Relaxed structures: Y3Au on amorphous Al2O3

The learned potential PET-MAD made the oxide and the electrode by melting and quenching. DFT then relaxed the atoms toward forces of 0.1 eV/Å.

A periodic stack of oxide and electrode (Al58Au11O87Y31), relaxed in r2SCAN:
187
Lattice="10.5 0 0 0 10.5 0 0 0 26.6594" pbc="T T T"
O 1.525 1.885 0.036
Al 8.848 8.654 0.126
O 2.879 3.977 0.214
Al 3.008 5.804 0.171
O 6.33 3.424 0.306
O 9.255 4.413 0.462
Al 0.652 0.436 0.581
O 6.737 5.885 0.551
Al 5.89 1.729 0.686
O 4.146 1.32 0.784
O 1.964 9.743 0.938
O 1.237 5.943 1.044
Al 3.778 10.036 0.959
Al 2.85 2.51 1.118
Al 1.274 7.787 1.08
Al 7.579 4.461 1.189
Al 5.922 7.431 1.266
O 4.269 6.541 1.419
O 9.959 8.076 1.454
Al 10.366 5.135 1.715
O 5.134 9.243 1.808
O 0.016 1.051 2.176
O 6.318 1.269 2.36
O 8.139 9.503 2.458
O 2.146 7.758 2.661
O 2.56 2.367 2.836
O 7.629 3.861 2.815
O 9.176 5.96 2.818
O 6.806 7.338 2.808
O 0.438 3.96 2.899
Al 6.407 9.981 2.876
Al 3.533 6.612 3.042
Al 8.592 7.713 2.97
Al 9.354 0.092 3.141
Al 0.808 2.26 3.235
O 2.908 5.035 3.468
Al 6.781 2.52 3.646
O 8.251 1.188 3.98
Al 3.442 3.354 4.139
Al 1.333 8.374 4.076
Al 8.459 4.843 4.151
O 0.016 9.611 4.154
Al 1.197 5.009 4.346
O 5.199 3.026 4.353
O 4.516 7.164 4.387
O 6.131 9.461 4.52
Al 6.4 7.377 4.66
O 0.565 1.61 4.845
O 8.356 7.88 4.777
O 1.127 6.792 4.902
O 2.654 9.102 4.947
O 9.997 4.712 5.089
O 7.109 5.664 5.064
O 7.755 3.249 5.265
O 2.082 3.798 5.327
O 3.39 1.736 5.37
Al 8.135 1.559 5.678
Al 3.03 0.078 5.768
Al 0.145 10.489 5.834
Al 4 8.025 5.916
O 6.467 1.155 6.222
Al 1.642 2.305 6.217
Al 4.987 2.295 6.344
Al 6.156 9.759 6.317
Al 7.074 4.527 6.439
O 5.778 7.797 6.418
Al 8.669 8.162 6.52
O 0.035 8.71 6.635
O 4.311 9.807 6.644
O 9.223 0.66 6.659
Al 1.085 7.177 6.678
O 1.623 0.475 6.775
Al 10.101 4.412 6.812
O 5.584 3.858 7.017
O 2.807 7.347 7.076
O 0.467 2.99 7.368
O 8.481 4.517 7.513
O 0.306 5.865 7.497
Y 7.439 0.851 8.718
Y 6.551 8.04 8.699
Y 3.921 0.163 8.857
Y 10.12 9.331 8.952
Y 4.6 3.718 9.051
Y 9.242 5.84 9.249
Y 3.068 6.98 9.304
Y 0.616 2.356 9.524
Au 6.034 5.905 10.406
Au 1.933 4.568 10.643
Au 1.74 10.117 10.717
Au 5.476 1.643 10.797
Au 7.09 9.662 11.126
Y 7.483 3.584 11.649
Y 0.822 7.491 11.68
Y 9.457 0.332 12.03
Y 4.382 8.797 12.058
Y 2.801 1.799 12.281
Y 3.984 5.265 12.403
Y 7.671 7.152 12.598
Y 0.227 4.255 12.923
Y 6.011 0.935 13.548
Au 10.153 8.157 14.2
Au 3.563 10.196 14.635
Au 5.45 7.523 14.741
Y 6.058 4.714 14.923
Y 2.385 7.223 14.869
Y 8.683 2.453 14.954
Y 0.773 0.218 15.108
Au 1.643 4.339 15.596
Y 9.418 5.813 15.672
Y 7.869 9.23 15.669
Y 3.79 2.336 15.965
Au 6.023 0.419 17.176
Au 9.4 0.737 17.299
Y 3.744 9.247 17.478
Y 6.572 6.714 17.652
Y 0.136 8.299 17.688
Y 0.225 3.217 17.905
Y 3.086 5.65 18.003
Y 6.944 2.945 18.05
O 4.478 7.426 18.586
Al 0.597 0.382 19.121
O 2.212 9.921 19.152
Y 7.804 9.883 19.412
O 0.784 2.006 19.834
O 10.158 9.503 19.932
O 6.852 7.711 19.98
O 2.344 5.257 20.111
Al 0.502 5.436 20.092
Al 6.413 4.766 20.241
Al 5.108 7.433 20.216
O 6.395 2.956 20.259
O 4.912 5.737 20.689
O 9.888 6.791 20.746
Al 2.688 9.332 20.713
Al 8.112 6.915 20.991
O 4.399 8.817 21.097
Al 3.547 4.625 21.315
O 1.738 7.944 21.259
Al 10.359 8.442 21.336
O 7.207 0.383 21.428
Al 0.944 2.754 21.402
Al 6.299 1.971 21.726
O 2.643 3.035 21.709
O 7.427 5.45 21.709
O 0.335 4.433 21.775
O 8.412 8.399 21.968
O 2.652 10.398 22.109
O 4.899 3.732 22.339
O 4.905 1.092 22.569
O 0.102 1.63 22.56
O 7.643 2.773 22.741
Al 2.435 7.199 22.726
Al 7.523 9.725 22.742
Al 4.409 9.792 22.691
O 3.254 5.664 22.811
O 0.13 9.412 22.792
Al 3.66 2.326 23
Al 7.559 4.513 23.189
Al 1.317 0.263 23.279
Al 9.014 1.794 23.275
Al 0.287 5.144 23.4
O 0.859 6.843 23.56
O 3.453 8.381 23.6
O 6.005 9.387 23.69
O 8.394 0.242 23.928
Al 4.489 4.806 23.85
O 2.274 1.565 24.042
O 9.107 4.868 24.031
O 6.288 4.833 24.349
Al 0.145 8.401 24.257
O 3.76 3.338 24.501
O 0.863 4.098 24.799
O 1.381 9.617 24.834
O 9.134 2.33 25.053
Al 2.876 8.751 25.228
Al 2.2 2.931 25.27
O 9.412 7.975 25.317
Al 9.7 3.938 25.466
O 4.294 5.695 25.517
Al 6.018 9.521 25.512
Al 8.382 0.838 25.631
Al 5.8 4.949 26.043
O 4.287 9.52 25.954
O 6.661 0.661 26.098
O 2.342 7.463 26.269
O 6.978 8.482 26.641
O 9.509 10.409 26.617

A periodic stack of oxide and electrode (Al58Au11O87Y31), relaxed in r2SCAN:
187
Lattice="10.5 0 0 0 10.5 0 0 0 27.0702" pbc="T T T"
O 4.001 5.2 0.018
O 4.662 2.308 0.14
O 10.228 7.287 0.137
Al 5.772 8.466 0.243
O 6.858 4.072 0.392
O 5.743 10.174 0.389
Al 5.162 3.997 0.602
O 0.466 1.579 0.662
O 7.511 8.053 0.654
Al 0.732 3.328 0.796
Al 2.503 5.3 1.001
O 4.445 7.805 1.147
Al 5.685 1.177 1.162
O 0.497 9.53 1.171
Al 7.993 3.397 1.487
O 9.755 3.895 1.617
O 7.411 1.659 1.676
O 2.27 3.643 1.77
Al 0.307 7.841 1.852
O 1.644 6.537 1.977
Al 0.795 0.518 2.094
O 4.889 4.046 2.435
Al 7.666 7.709 2.372
O 9.236 6.918 2.51
O 4.745 1.394 2.69
O 2.326 0.921 2.805
Al 3.438 2.744 2.831
Al 4.615 7.559 2.843
Al 8.109 0.56 2.898
Al 9.486 5.171 2.929
O 6.251 6.738 2.875
O 7.826 4.444 2.969
O 9.883 0.661 3.134
O 7.584 9.325 3.179
Al 6.173 4.992 3.296
Al 3.77 0.083 3.434
O 0.801 8.23 3.664
O 4.559 9.068 3.667
O 3.606 6.459 3.843
Al 1.719 6.61 3.796
O 0.315 5.383 4.084
O 7.896 1.373 4.447
O 2.919 3.012 4.572
Al 9.737 0.932 4.946
O 6.212 4.965 5.044
Al 7.477 9.115 5.011
O 3.752 0.356 5.178
Al 0.153 8.914 5.208
O 10.265 2.591 5.323
O 9.057 9.747 5.378
O 0.777 0.064 5.618
Al 1.414 3.185 5.604
O 1.867 6.553 5.593
O 7.299 7.519 5.551
Al 3.595 6.444 5.691
O 6.341 10.217 5.815
Al 6.863 1.447 5.868
Al 3.654 1.91 5.889
Al 0.175 5.913 5.921
O 8.961 5.133 6.047
O 5.346 2.451 6.085
Al 7.387 5.917 6.107
Al 4.671 9.603 6.078
O 10.239 7.608 6.324
Al 5.506 4.181 6.45
O 4.087 7.969 6.354
O 0.831 4.43 6.714
O 4.037 5.081 6.734
O 2.191 2.102 6.826
Al 9.408 3.489 6.766
O 7.988 2.258 6.933
Al 1.103 0.655 7.38
O 6.599 5.082 7.545
O 4.277 10.194 7.701
Y 9.339 8.431 8.203
Y 2.803 8.556 8.223
Y 1.082 3.864 8.961
Y 4.598 5.455 9.048
Y 8.683 1.903 9.062
Y 8.08 5.296 9.408
Y 5.184 0.131 9.593
Au 6.404 7.851 9.608
Au 3.706 2.794 10.149
Y 0.877 10.49 10.217
Au 8.197 10.017 10.332
Y 0.687 7.203 11.017
Y 4.035 7.897 11.524
Au 0.97 2.568 11.659
Au 6.063 5.607 11.704
Y 6.162 2.755 11.839
Y 7.911 7.809 12.239
Y 9.388 4.525 12.417
Y 3.135 4.55 12.424
Au 6.07 10.135 12.508
Y 9.234 0.862 12.747
Y 3.183 0.724 12.841
Au 0.881 9.44 13.346
Y 1.351 6.806 14.361
Y 6.143 5.114 14.696
Y 4.836 8.501 14.749
Y 0.808 2.869 14.751
Au 8.434 3.184 14.861
Y 6.633 1.075 15.058
Y 9.136 9.064 15.412
Au 3.283 5.017 15.493
Y 3.828 2.27 15.882
Y 1.866 10.023 16.201
Au 6.974 7.55 16.566
Y 9.056 5.491 16.751
Au 1.308 7.082 17.171
Y 9.058 1.927 17.597
Y 4.305 6.81 17.684
Y 5.948 9.956 17.881
Y 1.706 4.268 17.997
Y 5.834 3.226 18.292
Y 9.802 8.396 18.696
Al 8.555 4.282 19.455
O 9.092 2.59 19.802
O 3.845 7.542 19.83
O 1.879 4.907 20.124
Al 2.294 6.651 20.13
O 5.574 9.932 20.059
O 5.771 2.357 20.338
O 0.981 7.848 20.26
O 1.047 2.199 20.827
Al 9.067 6.494 20.783
O 8.603 8.214 20.803
Al 4.292 8.962 20.79
O 2.814 10.075 20.89
O 10.379 10.353 20.944
Al 6.297 0.784 20.979
O 7.907 5.152 21.045
Al 9.817 1.663 21.095
Al 1.257 9.268 21.177
O 8.015 0.634 21.305
O 3.377 2.667 21.322
Al 1.892 3.684 21.338
Al 2.413 1.206 21.46
Al 5.002 3.245 21.733
Al 8.87 9.666 21.694
O 5.093 5.02 21.756
O 2.607 6.503 22.053
O 9.983 6.418 22.349
O 4.61 8.371 22.444
Al 6.857 4.979 22.472
O 5.47 0.533 22.556
O 6.749 3.109 22.616
Al 4.391 6.471 22.689
O 9.812 2.338 22.822
O 1.121 8.707 22.836
Al 1.122 6.941 22.909
O 1.689 0.811 23.053
O 1.716 3.777 23.127
O 6.27 6.464 23.303
O 9.254 9.84 23.424
Al 8.285 2.849 23.513
O 4.566 3.077 23.589
O 8.315 4.624 23.798
Al 4.934 9.637 23.839
Al 5.726 1.757 23.867
Al 0.529 10.068 23.896
Al 0.989 2.242 23.957
Al 9.356 6.007 23.978
Al 3.179 3.943 24.205
O 3.758 5.67 24.332
O 6.684 9.239 24.386
O 7.468 1.526 24.47
O 0.549 6.264 24.517
Al 6.77 7.467 24.608
Al 8.107 10.36 24.707
O 4.68 0.695 24.868
O 0.163 1.067 25.021
O 8.473 7.192 25.036
O 3.91 8.591 24.954
O 2.469 2.666 25.26
O 0.905 9.185 25.404
Al 4.052 6.632 25.846
Al 3.547 1.418 26.023
O 5.745 7.19 25.998
Al 2.559 8.983 25.979
Al 0.873 6.417 26.216
O 8.981 9.877 26.19
O 2.432 7.205 26.45
Al 0.381 0.097 26.545
O 2.53 0.123 26.643
Al 8.856 8.148 26.552
O 1.172 4.821 26.922

A periodic stack of oxide and electrode (Al58Au11O87Y31), relaxed in r2SCAN:
187
Lattice="10.5 0 0 0 10.5 0 0 0 27.5512" pbc="T T T"
O 2.017 1.425 0.003
O 4.718 2.93 0.216
Al 9.649 9.953 0.186
Al 3.866 1.372 0.326
O 5.822 7.668 0.436
O 5.17 0.049 0.621
Al 9.514 5.604 0.693
Al 2.314 5.884 0.723
O 9.962 1.012 0.795
O 8.898 3.885 0.823
Al 6.877 0.237 0.922
Al 6.24 3.391 0.901
Al 4.468 8.85 0.858
O 7.267 1.964 1.174
O 0.608 5.497 1.401
O 8.332 6.679 1.372
O 3.146 7.367 1.367
O 1.615 9.571 1.492
Al 6.598 6.515 1.589
O 9.701 8.882 1.565
Al 1.393 1.011 1.672
Al 9.152 2.294 1.653
O 5.806 4.938 1.831
O 3.268 1.457 2.124
O 0.56 2.641 2.207
O 2.763 4.769 2.248
O 7.171 9.779 2.421
Al 8.336 8.275 2.54
O 4.4 9.13 2.644
Al 1.106 4.249 2.659
Al 4.344 4.983 2.944
Al 3.249 7.865 3.024
Al 0.443 9.198 2.957
O 6.851 7.321 3.146
O 0.661 0.427 3.33
O 8.778 1.966 3.376
Al 5.739 9.84 3.546
Al 3.97 2.045 3.639
O 4.315 6.595 3.71
O 5.593 1.103 3.85
O 1.74 8.065 3.872
O 9.462 8.403 3.897
Al 0.053 1.997 4.018
O 4.785 3.707 4.047
O 0.189 3.987 4.166
Al 7.346 1.577 4.389
Al 5.807 7.163 4.539
O 2.586 2.466 4.627
O 5.594 8.838 5.002
O 7.126 3.06 5.307
O 2.204 5.424 5.293
Al 1.726 7.122 5.427
O 7.68 0.201 5.453
O 6.132 5.839 5.587
Al 9.408 7.978 5.604
O 10.205 1.605 5.73
Al 5.715 4.1 5.69
Al 0.288 4.822 5.709
O 0.038 6.621 5.686
Al 2.805 3.791 5.769
O 10.226 9.39 6.287
O 7.882 7.629 6.413
Al 9.083 0.387 6.6
O 4.288 3.776 6.695
Al 8.082 3.374 6.816
O 1.338 3.622 6.773
O 9.436 4.463 6.822
O 2.263 8.115 6.755
Y 6.45 9.433 6.993
Al 0.772 1.919 7.137
O 1.982 0.605 7.21
Al 6.993 6.206 7.246
O 6.741 4.352 7.421
Al 1.174 9.478 7.37
O 8.267 1.822 7.518
Y 0.316 4.455 8.79
Y 3.108 7.498 8.783
Y 4.963 4.013 8.896
Au 5.933 7.107 9.27
Y 2.41 1.004 9.378
Y 8.723 8.278 9.365
Y 8.94 1.348 9.489
Au 0.912 9.112 9.892
Au 2.593 4.575 10.613
Y 5.577 9.856 10.578
Au 6.61 2.248 11.018
Y 7.8 5.022 10.97
Y 0.818 6.738 11.595
Y 4.621 6.355 11.946
Y 0.295 3.171 12.117
Au 7.259 7.719 12.057
Y 4.071 2.559 12.272
Y 9.068 9.849 12.471
Y 2.094 9.917 12.49
Y 5.301 9.93 13.84
Y 7.468 2.481 13.87
Y 8.967 6.242 14.017
Au 10.384 1.228 14.245
Au 3.403 7.703 14.193
Y 2.225 5 14.563
Au 4.48 3.058 15.133
Y 0.732 8.427 15.085
Y 5.799 5.649 15.254
Y 7.915 9.391 15.742
Y 2.372 1.056 15.846
Y 9.88 3.322 16.626
Y 5.787 1.233 16.894
Au 0.937 6.102 16.855
Y 4.404 8.41 16.881
Au 10.067 0.421 17.014
Y 8.495 6.483 17.493
Y 3.208 4.437 18.029
Au 5.566 6.065 18.134
Y 0.921 8.823 18.29
O 9.066 4.289 18.515
Y 7.001 3.686 19.035
Y 8.21 0.002 19.102
O 2.441 4.302 20.092
Al 9.694 4.33 20.187
Al 9.634 7.225 20.168
O 0.442 8.483 20.394
Al 4.953 6.157 20.484
O 0.099 2.882 20.644
O 0.141 5.731 20.692
O 8.139 4.18 21.013
Al 1.856 2.97 21.126
O 8.998 0.329 21.225
Al 1.918 5.616 21.358
O 8.452 7.904 21.447
O 3.549 6.556 21.549
Al 10.248 1.498 21.697
O 6.221 5.97 21.718
O 1.551 1.305 21.846
Al 1.157 8.606 21.942
O 2.717 9.314 22.141
Al 8.895 9.405 22.262
O 1.889 4.139 22.497
Al 7.276 4.727 22.459
O 1.37 6.969 22.546
Al 7.039 7.375 22.511
O 5.482 8.305 22.647
Al 3.725 7.939 22.785
Al 2.793 0.509 22.956
O 0.003 9.466 22.953
O 3.658 2.191 23.096
O 9.646 2.153 23.237
O 6.669 3.378 23.328
O 7.62 9.107 23.49
O 7.844 6.117 23.566
Al 5.932 9.802 23.599
O 4.289 10.338 23.729
Al 5.316 2.413 23.873
Al 2.829 3.732 24.008
O 6.606 0.992 24.147
Al 0.946 6.281 24.092
O 10.182 5.057 24.196
Al 8.319 1.568 24.327
Al 10.363 3.336 24.406
O 1.742 0.08 24.587
O 2.433 5.461 24.582
O 3.368 7.991 24.587
O 10.373 7.59 24.721
Al 0.199 9.495 24.785
O 1.493 2.824 24.945
O 4.41 3.577 24.938
O 9.098 0.005 24.954
Al 8.969 6.453 24.957
O 5.828 9.148 25.434
Al 3.929 9.694 25.382
O 8.935 2.83 25.481
Al 7.742 9.418 25.496
O 5.071 6.192 25.735
Al 2.117 1.369 25.811
Al 3.233 6.514 25.766
O 7.823 7.644 25.782
O 3.838 0.934 26.009
Al 6.109 7.479 26.199
Al 4.823 4.38 26.447
O 9.148 5.506 26.5
O 0.402 9.417 26.601
Al 8.334 3.954 26.653
O 6.632 4.206 26.887
O 1.75 6.98 26.864
O 3.424 9.025 26.973
O 3.373 5.147 27.099
O 7.909 9.998 27.222
Al 1.762 8.636 27.524
